Relaxed crystal structures

KBi5Nb4O18 (Cm), relaxed in r2SCAN+rVV10:
{"group": "Cm", "cell": {"a": 5.515, "b": 24.87, "c": 5.535, "beta": 90.98}, "sites": [["K", "2a", 0.0008, 0, -0.0046], ["Bi", "2a", 0.4695, 0, 0.5392], ["Bi", "4b", 0.0323, 0.2997, 0.5536], ["Bi", "4b", 0.4883, 0.3005, 0.0556], ["Nb", "4b", 0.0049, 0.4131, 0.9949], ["Nb", "4b", 0.5006, 0.4137, 0.4883], ["O", "2a", 0.077, 0, 0.4769], ["O", "2a", 0.4801, 0, 0.9318], ["O", "4b", 0.0658, 0.3396, 0.9657], ["O", "4b", 0.2276, 0.0877, 0.1808], ["O", "4b", 0.2325, 0.4298, 0.2494], ["O", "4b", 0.2532, 0.2493, 0.2704], ["O", "4b", 0.2743, 0.2487, 0.7685], ["O", "4b", 0.2931, 0.4245, 0.7433], ["O", "4b", 0.3132, 0.0841, 0.6711], ["O", "4b", 0.4673, 0.3394, 0.4594]]}

RbBi5Nb4O18 (Cm), relaxed in r2SCAN+rVV10:
{"group": "Cm", "cell": {"a": 5.559, "b": 24.859, "c": 5.584, "beta": 91.13}, "sites": [["Rb", "2a", 0.0038, 0, -0.0128], ["Bi", "2a", 0.4595, 0, 0.5413], ["Bi", "4b", 0.0298, 0.2996, 0.5632], ["Bi", "4b", 0.4944, 0.2999, 0.0642], ["Nb", "4b", 0.0054, 0.4122, 0.9949], ["Nb", "4b", 0.4986, 0.4127, 0.4872], ["O", "2a", 0.0708, 0, 0.4779], ["O", "2a", 0.4931, 0, 0.9287], ["O", "4b", 0.0543, 0.3386, 0.9588], ["O", "4b", 0.2398, 0.0878, 0.19], ["O", "4b", 0.2403, 0.4268, 0.242], ["O", "4b", 0.2558, 0.2494, 0.2701], ["O", "4b", 0.2743, 0.2486, 0.7689], ["O", "4b", 0.2855, 0.4208, 0.7336], ["O", "4b", 0.3052, 0.0824, 0.6784], ["O", "4b", 0.4814, 0.3383, 0.4563]]}

KNb4Sb5O18 (Cm), relaxed in r2SCAN+rVV10:
{"group": "Cm", "cell": {"a": 5.568, "b": 24.501, "c": 5.714, "beta": 91.73}, "sites": [["K", "2a", 0.0076, 0, -0.0122], ["Sb", "2a", 0.4363, 0, 0.5592], ["Sb", "4b", 0.0119, 0.2986, 0.6271], ["Sb", "4b", 0.5264, 0.2983, 0.126], ["Nb", "4b", 0.0106, 0.4142, 0.9998], ["Nb", "4b", 0.4986, 0.4136, 0.4884], ["O", "2a", 0.0701, 0, 0.4769], ["O", "2a", 0.5117, 0, 0.9182], ["O", "4b", 0.0127, 0.3385, 0.9451], ["O", "4b", 0.2643, 0.0809, 0.1994], ["O", "4b", 0.2684, 0.4237, 0.2255], ["O", "4b", 0.2797, 0.2501, 0.2667], ["O", "4b", 0.2654, 0.2497, 0.7678], ["O", "4b", 0.2931, 0.4177, 0.7289], ["O", "4b", 0.3051, 0.076, 0.6853], ["O", "4b", 0.53, 0.3378, 0.4468]]}

NaBi5Nb4O18 (Cm), relaxed in r2SCAN+rVV10:
{"group": "Cm", "cell": {"a": 5.455, "b": 24.805, "c": 5.493, "beta": 90.66}, "sites": [["Na", "2a", 0.0004, 0, -0.0022], ["Bi", "2a", 0.4923, 0, 0.5157], ["Bi", "4b", 0.0386, 0.3011, 0.5255], ["Bi", "4b", 0.4905, 0.3005, 0.0242], ["Nb", "4b", 0.0041, 0.4152, 0.9728], ["Nb", "4b", 0.0075, 0.084, 0.4698], ["O", "2a", 0.0932, 0, 0.4273], ["O", "2a", 0.4426, 0, 0.9166], ["O", "4b", 0.0815, 0.3423, 0.9375], ["O", "4b", 0.2168, 0.0899, 0.1492], ["O", "4b", 0.2274, 0.4331, 0.2321], ["O", "4b", 0.2534, 0.25, 0.2482], ["O", "4b", 0.2746, 0.2489, 0.7492], ["O", "4b", 0.3058, 0.4348, 0.7312], ["O", "4b", 0.3256, 0.0857, 0.6382], ["O", "4b", 0.4493, 0.3421, 0.4555]]}

NaBi5Ta4O18 (Cm), relaxed in r2SCAN+rVV10:
{"group": "Cm", "cell": {"a": 5.434, "b": 24.921, "c": 5.469, "beta": 90.06}, "sites": [["Na", "2a", -0.0085, 0, -0.0017], ["Bi", "2a", 0.4826, 0, 0.5214], ["Bi", "4b", 0.0317, 0.3013, 0.5283], ["Bi", "4b", 0.4826, 0.3001, 0.0254], ["Ta", "4b", -0.0018, 0.4155, 0.9728], ["Ta", "4b", 0.4974, 0.4162, 0.4679], ["O", "2a", 0.0766, 0, 0.4406], ["O", "2a", 0.4312, 0, 0.9276], ["O", "4b", 0.0685, 0.3423, 0.9488], ["O", "4b", 0.2049, 0.0888, 0.1606], ["O", "4b", 0.2149, 0.433, 0.2413], ["O", "4b", 0.244, 0.25, 0.2537], ["O", "4b", 0.263, 0.2493, 0.7556], ["O", "4b", 0.2871, 0.435, 0.7387], ["O", "4b", 0.3081, 0.0854, 0.6513], ["O", "4b", 0.4361, 0.3423, 0.4681]]}

CaBi2Ta2O9 (Cmc21), relaxed in r2SCAN+rVV10:
{"group": "A2_1am", "cell": {"a": 5.453, "b": 5.413, "c": 24.857}, "sites": [["Ca", "4a", 0, 0.2445, 0], ["Bi", "8b", 0.4772, 0.7754, 0.1988], ["Ta", "8b", 0.5352, 0.7529, 0.4175], ["O", "4a", 0.5691, 0.3274, 0], ["O", "8b", 0.5449, 0.6772, 0.3439], ["O", "8b", 0.7479, 0.9899, 0.25], ["O", "8b", 0.7625, 0.9605, 0.0623], ["O", "8b", 0.8536, 0.943, 0.5865]]}
